Relaxed crystal structures

NaBaP (P-62m), relaxed in HSEsol:
{"group": "P-62m", "cell": {"a": 7.873, "c": 4.626}, "sites": [["Na", "3f", 0.2416, 0, 0], ["Ba", "3g", 0.5867, 0, 0.5], ["P", "1b", 0, 0, 0.5], ["P", "2c", "1/3", "2/3", 0]]}

NaBeP (P4/nmm), relaxed in HSEsol:
{"group": "P4/nmm", "origin": 2, "cell": {"a": 3.738, "c": 6.633}, "sites": [["Be", "2a", 0.75, 0.25, 0], ["Na", "2c", 0.25, 0.25, 0.6476], ["P", "2c", 0.25, 0.25, 0.1879]]}

CuBeP (P4/nmm), relaxed in HSEsol:
{"group": "P4/nmm", "origin": 2, "cell": {"a": 3.713, "c": 5.375}, "sites": [["Be", "2a", 0.75, 0.25, 0], ["Cu", "2b", 0.75, 0.25, 0.5], ["P", "2c", 0.25, 0.25, 0.2208]]}

AgBeP (P4/nmm), relaxed in HSEsol:
{"group": "P4/nmm", "origin": 2, "cell": {"a": 3.879, "c": 5.858}, "sites": [["Be", "2a", 0.75, 0.25, 0], ["Ag", "2b", 0.75, 0.25, 0.5], ["P", "2c", 0.25, 0.25, 0.1901]]}

CaCuP (P63/mmc), relaxed in HSEsol:
{"group": "P6_3/mmc", "cell": {"a": 4.012, "c": 7.747}, "sites": [["Ca", "2a", 0, 0, 0], ["Cu", "2d", "1/3", "2/3", 0.75], ["P", "2c", "1/3", "2/3", 0.25]]}

SiPN (Pm), relaxed in HSEsol:
{"group": "Pm", "cell": {"a": 4.742, "b": 2.995, "c": 5.924, "beta": 98.29}, "sites": [["Si", "1a", 0.016, 0, 0.092], ["Si", "1b", 0.4806, 0.5, 0.8969], ["N", "1b", 0.84, 0.5, 0.0043], ["N", "1a", 0.3371, 0, 0.9837], ["P", "1a", 0.079, 0, 0.4773], ["P", "1b", 0.4133, 0.5, 0.5061]]}

SiPN (Pnma), relaxed in HSEsol:
{"group": "Pnma", "cell": {"a": 11.597, "b": 2.996, "c": 4.761}, "sites": [["Si", "4c", 0.2992, 0.25, 0.8328], ["N", "4c", 0.2583, 0.75, 0.6691], ["P", "4c", 0.4939, 0.25, 0.8361]]}

NaBeP (P63/mmc), relaxed in HSEsol:
{"group": "P6_3/mmc", "cell": {"a": 3.658, "c": 8.698}, "sites": [["Na", "2a", 0, 0, 0], ["Be", "2d", "1/3", "2/3", 0.75], ["P", "2c", "1/3", "2/3", 0.25]]}

NaBeP (P-6m2), relaxed in HSEsol:
{"group": "P-6m2", "cell": {"a": 3.647, "c": 4.453}, "sites": [["Na", "1a", 0, 0, 0], ["Be", "1f", "2/3", "1/3", 0.5], ["P", "1d", "1/3", "2/3", 0.5]]}
